Relaxed structures: amorphous SiO2/HfO2 with an oxide layer of 75% Lu and 25% Ta

Each slab has the added oxide between SiO2 below and HfO2 above. Learned potentials melted, quenched and relaxed it. DFT then relaxed only its middle, for up to 12 steps.

A slab (Hf24Lu6O110Si24Ta2), relaxed in r2SCAN:
166
Lattice="10.5 0 0 0 10.5 0 0 0 29" pbc="T T F"
O 8.124 0.929 5.142
O 9.106 3.44 5.343
O 7.974 6.078 5.286
O 0.269 1.223 5.414
O 7.489 8.835 5.359
O 5.513 0.102 5.455
Si 9.298 1.867 5.78
Si 7.098 10.354 5.804
O 2.879 0.58 5.954
O 4.642 2.486 6.047
Si 7.268 7.373 6.039
Si 8.251 4.642 6.064
O 5.643 7.14 6.079
O 1.047 9.253 6.219
Si 1.318 0.357 6.334
Si 4.408 0.924 6.338
O 6.774 4.021 6.264
O 4.247 4.987 6.301
O 2.831 7.26 6.398
Si 5.257 3.793 6.733
Si 4.265 6.544 6.721
Si 1.547 7.996 7.125
O 7.22 0.104 7.416
O 9.171 1.807 7.4
O 0.276 7.023 7.407
O 9.016 5.047 7.454
O 8.074 7.434 7.473
O 4.71 0.629 7.928
O 1.049 0.831 7.871
Si 9.333 6.546 8.028
O 5.75 8.758 8.232
O 5.366 3.629 8.346
O 4.401 6.579 8.343
O 2.059 8.61 8.532
Si 6.03 10.327 8.469
Si 10.263 1.562 8.553
O 2.837 3.448 8.906
O 0.188 3.003 9.117
Si 5.028 7.713 9.303
Si 4.376 3.576 9.591
O 9.6 6.528 9.628
O 9.601 0.619 9.706
Si 1.516 3.503 9.87
O 6.407 0.26 9.951
Si 2.274 8.689 10.125
O 6.076 6.974 10.279
O 3.879 8.408 10.258
O 1.183 4.987 10.405
O 5.06 2.411 10.526
O 4.484 4.878 10.531
O 1.906 10.161 10.719
Si 0.268 6.293 10.75
O 1.289 7.587 10.847
Si 6.305 1.506 11
O 1.829 2.404 11.019
Si 9.065 0.768 11.238
O 7.907 1.981 11.198
Si 5.749 5.663 11.224
O 7.06 4.797 11.493
Si 1.556 0.94 11.657
O 8.253 10.062 11.973
O 10.468 0.94 12.08
O 10.071 6.104 12.208
O 5.876 0.899 12.437
O 5.117 6.216 12.618
O 2.641 0.945 12.873
Lu 8.466 4.579 13.032
O 6.675 8.173 13.44
Ta 6.883 10.011 13.382
Si 5.925 6.775 13.899
Lu 0.389 7.301 13.927
O 1.823 8.877 13.923
O 10.037 3.249 14.106
O 7.209 5.835 14.221
O 7.241 3.123 14.327
Ta 3.676 0.767 14.4
O 5.05 10.083 14.393
O 7.931 0.109 14.713
O 1.762 5.913 14.665
O 4.535 2.424 14.762
O 9.637 5.927 15.115
O 4.988 6.932 15.159
Si 5.961 3.035 15.333
Hf 0.492 4.448 15.355
Si 1.679 9.217 15.493
O 2.349 0.279 15.638
Lu 8.62 1.912 15.642
O 0.121 8.812 15.82
O 5.781 4.399 16.191
Lu 3.362 6.173 16.192
Lu 7.829 5.41 16.274
O 2.68 8.294 16.386
O 6.566 2.096 16.519
O 9.528 3.777 16.64
O 2.018 4.214 16.729
O 8.654 1.416 17.799
O 7.508 6.874 17.755
O 4.229 2.023 18.013
O 1.112 7.016 18.043
Lu 9.8 8.532 17.997
O 4.323 7.155 18.067
O 7.761 9.467 18.102
O 4.267 4.562 18.228
O 4.433 9.693 18.211
O 1.052 9.814 18.188
O 0.831 2.273 18.279
Hf 5.885 3.265 18.25
O 7.744 4.268 18.289
Hf 2.647 3.208 18.411
Hf 6.084 8.425 18.479
Hf 2.665 8.502 18.492
Hf 9.516 3.042 18.605
O 6.277 1.713 19.515
Hf 7.976 0.421 19.561
Hf 4.407 0.639 19.621
Hf 7.822 5.856 19.636
O 9.501 7.019 19.628
Hf 0.885 0.66 19.703
Hf 4.348 5.907 19.717
Hf 0.834 6.09 19.782
O 2.665 1.753 19.936
O 6.128 7.036 19.945
O 2.377 4.542 19.97
O 9.745 4.551 20.028
O 9.674 9.726 20.029
O 9.56 1.743 20.137
O 6.011 4.482 20.101
O 2.639 7.107 20.06
O 6.149 9.719 20.119
O 2.668 9.775 20.146
O 0.866 0.379 21.78
O 4.366 0.386 21.776
O 7.866 0.386 21.778
O 0.869 5.629 21.783
O 4.366 5.637 21.781
O 7.865 5.638 21.784
O 0.868 3.103 21.974
O 4.367 3.111 21.977
O 7.87 3.112 21.971
O 0.866 8.353 21.965
O 4.367 8.359 21.978
O 7.866 8.36 21.977
Hf 2.616 4.224 22.266
Hf 6.118 4.228 22.262
Hf 9.62 4.226 22.265
Hf 2.615 9.473 22.258
Hf 6.116 9.476 22.264
Hf 9.617 9.475 22.259
Hf 0.866 1.635 23.365
Hf 4.365 1.638 23.362
Hf 7.867 1.642 23.361
Hf 0.867 6.89 23.363
Hf 4.366 6.888 23.367
Hf 7.866 6.891 23.368
O 2.615 0.343 23.73
O 6.114 0.348 23.733
O 9.615 0.345 23.732
O 2.619 5.595 23.737
O 6.115 5.597 23.736
O 9.617 5.597 23.736
O 2.614 2.785 23.794
O 6.119 2.788 23.786
O 9.617 2.787 23.791
O 2.611 8.038 23.789
O 6.117 8.039 23.795
O 9.62 8.04 23.788

A slab (Hf24Lu6O110Si24Ta2), relaxed in r2SCAN:
166
Lattice="10.5 0 0 0 10.5 0 0 0 29" pbc="T T F"
O 7.371 4.934 5.195
O 4.651 5.591 5.167
O 1.428 1.684 5.442
O 9.384 2.866 5.437
O 2.756 3.813 5.403
O 6.246 7.569 5.381
O 9.777 0.232 5.706
Si 6.162 5.963 5.684
O 4.251 1.66 5.869
Si 10.389 1.69 6.01
O 6.855 2.518 6.046
Si 8.045 3.649 6.023
Si 3.29 5.213 5.986
O 2.093 6.323 5.998
O 6.211 10.37 6.008
Si 2.782 2.344 6.091
O 8.3 8.687 6.155
O 0.492 8.458 6.345
Si 6.706 8.83 6.327
Si 5.757 1.38 6.482
Si 9.676 9.382 6.59
Si 1.117 7.121 7.036
O 6.214 5.723 7.289
O 8.59 4.231 7.463
O 3.717 4.89 7.516
O 10.267 6.33 7.522
O 10.495 1.789 7.642
O 2.528 2.356 7.71
O 6.161 8.542 7.824
O 5.701 1.542 8.095
O 9.468 9.701 8.161
O 0.676 4.146 8.327
Si 9.78 4.975 8.288
Si 5.046 5.304 8.321
O 2.06 7.514 8.307
Si 1.121 2.605 8.483
O 5.616 4.067 9.139
O 4.371 6.42 9.332
Si 5.976 2.498 9.413
Si 6.627 8.581 9.414
Si 2.855 7.007 9.606
Si 9.124 9.702 9.688
O 7.531 9.902 9.713
O 9.238 5.218 9.76
O 7.536 7.326 9.874
O 1.206 2.126 10.019
O 7.466 2.488 9.964
O 3.01 8.399 10.371
O 9.706 8.366 10.455
O 9.759 0.392 10.575
O 1.907 6.073 10.556
O 5.514 8.813 10.57
O 4.966 2.208 10.672
Lu 8.332 3.955 11.106
Si 0.325 1.473 11.2
Si 8.601 7.164 11.22
Si 4.092 9.077 11.302
O 3.67 0.129 11.362
Si 4.67 1.268 11.931
O 9.891 2.646 11.882
O 7.519 5.944 11.893
O 10.019 6.347 11.94
Si 1.163 6.463 11.971
O 1.003 0.63 12.348
O 1.422 8.021 12.364
O 8.253 8.368 12.395
Lu 10.317 9.363 12.471
O 5.896 0.589 12.683
O 4.313 8.512 12.81
O 3.806 2.1 13.149
O 2.014 5.665 13.14
Lu 6.475 9.137 13.251
O 8.124 3.819 13.395
O 4.918 4.653 13.515
Hf 6.705 5.417 13.63
Ta 9.781 2.824 13.937
O 1.025 3.383 13.914
Hf 3.008 4.142 14.013
Lu 2.505 8.486 14.179
O 9.586 1.091 14.533
O 6.348 7.304 14.511
Si 3.668 1.314 14.638
O 0.289 9.044 14.555
O 3.049 10.39 14.656
O 7.467 10.03 15.037
O 2.932 2.512 15.444
O 5.07 1.332 15.512
O 7.465 5.385 15.531
O 9.483 3.582 15.743
O 3.077 7.416 15.843
Hf 9.524 9.831 15.799
O 3.543 4.777 15.95
Hf 6.917 7.384 16.442
O 8.687 8.123 16.435
Hf 6.668 0.599 16.5
O 6.85 2.835 16.671
Si 3.52 6.208 16.732
Ta 8.118 4.202 16.831
Lu 4.459 2.919 17.03
O 6.052 9.219 17.252
O 8.497 0.666 17.436
O 5.033 6.384 17.372
O 0.289 9.948 17.428
O 2.393 5.922 17.948
O 7.557 5.901 17.863
O 9.607 4.582 18.123
O 5.556 1.109 18.279
O 2.847 2.355 18.475
Lu 1.111 3.969 18.554
Si 0.479 9.073 18.742
O 5.414 3.863 18.828
O 10.16 7.744 19.007
O 2.066 8.891 18.983
Hf 5.733 9.332 19.242
Hf 9.091 1.095 19.32
O 0.39 2.104 19.292
Hf 5.707 6.035 19.372
Hf 9.053 6.115 19.413
O 6.928 7.753 19.395
Hf 2.178 0.837 19.509
O 7.914 2.632 19.456
O 4.358 7.809 19.566
Hf 2.571 6.951 19.689
Hf 6.054 2.276 19.779
O 7.327 0.018 20.036
O 0.534 5.356 20.05
O 0.238 10.207 19.978
O 3.951 0.044 20.07
O 3.829 5.391 20.117
O 7.412 5.19 20.179
O 2.165 1.22 21.683
O 5.659 1.218 21.677
O 9.168 1.221 21.675
O 2.165 6.468 21.679
O 5.662 6.469 21.679
O 9.166 6.472 21.677
O 2.163 3.946 21.873
O 5.66 3.947 21.868
O 9.162 3.949 21.869
O 2.166 9.195 21.871
O 5.661 9.197 21.875
O 9.165 9.201 21.871
Hf 0.412 5.066 22.162
Hf 3.912 5.067 22.164
Hf 7.412 5.066 22.162
Hf 0.416 10.317 22.164
Hf 3.913 10.316 22.168
Hf 7.413 10.315 22.162
Hf 2.163 2.482 23.264
Hf 5.661 2.481 23.258
Hf 9.162 2.48 23.257
Hf 2.163 7.731 23.262
Hf 5.663 7.73 23.263
Hf 9.164 7.733 23.259
O 0.413 1.192 23.634
O 3.914 1.192 23.637
O 7.414 1.191 23.628
O 0.413 6.443 23.631
O 3.912 6.441 23.634
O 7.414 6.442 23.631
O 0.41 3.632 23.688
O 3.913 3.634 23.69
O 7.41 3.631 23.684
O 0.413 8.884 23.689
O 3.912 8.883 23.695
O 7.413 8.882 23.688

A slab (Hf24Lu6O110Si24Ta2), relaxed in r2SCAN:
166
Lattice="10.5 0 0 0 10.5 0 0 0 30" pbc="T T F"
O 0.847 8.879 5.449
O 0.932 1.259 5.664
O 0.265 6.257 5.776
O 2.784 7.264 5.791
Si 1.23 7.497 6.219
Si 0.783 10.255 6.3
O 1.045 3.868 6.369
O 8.918 4.305 6.438
O 5.348 8.243 6.401
O 4.71 5.647 6.529
Si 4.135 7.156 6.648
Si 10.377 4.962 6.682
Si 1.398 2.364 6.793
O 9.794 10.191 6.896
O 8.168 1.87 7.019
O 2.973 2.084 7.095
O 4.761 0.127 7.185
O 6.418 3.913 7.216
O 2.071 10.156 7.318
Si 7.937 3.423 7.393
O 7.31 9.97 7.401
Si 5.804 9.42 7.469
Si 8.584 0.428 7.643
Si 3.33 0.616 7.724
Si 5.347 4.935 7.844
O 1.03 7.616 7.848
O 0.608 2.029 8.174
O 10.328 5.417 8.245
O 3.703 7.353 8.207
O 4.253 4.157 8.754
O 5.888 6.121 8.866
O 8.192 3.64 8.966
Si 0.256 6.779 9.013
O 5.713 8.797 8.973
O 9.165 0.664 9.165
O 3.46 0.611 9.332
Si 4.938 7.411 9.263
Si 10.262 1.753 9.626
O 9.477 7.555 9.565
O 6.224 2.836 10.332
Si 4.712 3.594 10.312
O 1.227 6.423 10.29
O 1.069 1.19 10.534
Si 7.838 3.396 10.508
Si 2.759 1.208 10.63
O 9.349 2.585 10.727
O 3.473 2.616 10.832
O 4.656 7.53 10.844
Si 9.039 7.915 11.101
O 4.715 4.786 11.339
O 7.495 7.836 11.29
O 9.821 9.3 11.449
O 7.769 4.624 11.506
Lu 6.255 6.137 11.728
O 2.868 0.094 11.811
Si 0.925 6.555 11.866
O 9.838 6.8 12.098
Hf 0.841 10.14 12.28
O 1.717 7.884 12.46
Lu 4.683 9.191 12.489
O 1.406 5.317 12.801
O 10.463 1.068 13.135
O 5.769 0.161 13.412
O 5.863 7.668 13.425
O 5.38 2.698 13.786
O 5.827 5.261 13.895
Si 1.994 8.249 14.104
O 3.418 8.895 14.125
O 0.77 9.328 14.249
Si 6.224 1.357 14.338
O 7.857 1.527 14.315
Si 4.884 4.059 14.432
O 3.246 4.3 14.399
Si 1.874 5.216 14.354
Si 5.988 6.733 14.681
Hf 9.542 0.642 14.797
O 1.939 6.795 14.901
O 0.752 4.588 15.323
Lu 9.186 5.322 15.26
O 7.465 6.679 15.364
O 4.84 6.744 15.81
O 5.832 1.402 15.934
O 0.033 1.86 15.904
O 5.131 4.034 16.071
O 8.731 9.663 16.116
O 8.312 3.868 16.487
O 9.963 6.783 16.554
O 2.928 0.47 16.738
Lu 2.961 2.613 16.718
O 2.932 5.215 17.162
Hf 6.529 2.686 17.297
Lu 8.071 7.606 17.266
O 8.289 1.446 17.382
Ta 4.851 5.677 17.427
Hf 9.921 2.956 17.462
Hf 1.274 6.335 17.52
Si 8.704 10.384 17.585
O 2.053 8.247 17.866
O 6.115 7.001 18.043
O 4.493 2.524 18.121
O 1.395 2.651 18.085
O 6.272 4.577 18.188
O 10.347 4.88 18.222
Ta 2.979 9.907 18.207
O 10.089 10.116 18.333
O 7.584 9.449 18.396
O 4.731 9.513 18.652
O 6.662 2.186 19.312
O 8.381 6.706 19.278
O 9.692 2.313 19.384
O 4.338 5.878 19.359
O 1.597 6.066 19.531
O 2.721 0.727 19.568
Hf 6.616 5.734 19.893
Hf 1.204 2.17 20.048
Hf 6.252 9.451 20.004
Hf 4.684 2.272 20.111
Hf 9.91 5.616 20.168
O 2.922 3.364 20.322
Lu 9.718 9.384 20.306
O 8.147 4.374 20.449
O 7.943 0.173 20.625
Hf 8.178 2.223 20.629
Hf 2.996 5.285 20.645
O 6.066 7.581 20.786
O 0.388 0.524 20.909
O 5.335 0.503 20.863
O 0.501 3.988 20.915
O 5.457 4.042 20.865
O 10.485 7.451 20.872
O 4.189 2.243 22.474
O 9.436 2.241 22.47
O 4.184 5.735 22.476
O 9.433 5.735 22.478
O 4.187 9.234 22.477
O 9.436 9.232 22.476
O 1.462 2.237 22.671
O 6.713 2.236 22.666
O 1.459 5.736 22.679
O 6.71 5.735 22.673
O 1.462 9.234 22.674
O 6.712 9.235 22.671
Hf 0.35 0.486 22.957
Hf 5.599 0.486 22.96
Hf 0.346 3.986 22.963
Hf 5.596 3.985 22.959
Hf 0.347 7.485 22.966
Hf 5.596 7.483 22.96
Hf 2.934 2.236 24.058
Hf 8.184 2.236 24.055
Hf 2.933 5.734 24.063
Hf 8.182 5.734 24.061
Hf 2.933 9.234 24.061
Hf 8.182 9.234 24.059
O 4.227 0.488 24.43
O 9.475 0.488 24.424
O 4.225 3.985 24.432
O 9.475 3.984 24.434
O 4.224 7.485 24.431
O 9.474 7.485 24.436
O 1.787 0.487 24.484
O 7.036 0.487 24.484
O 1.784 3.984 24.49
O 7.034 3.984 24.484
O 1.784 7.488 24.494
O 7.034 7.486 24.486
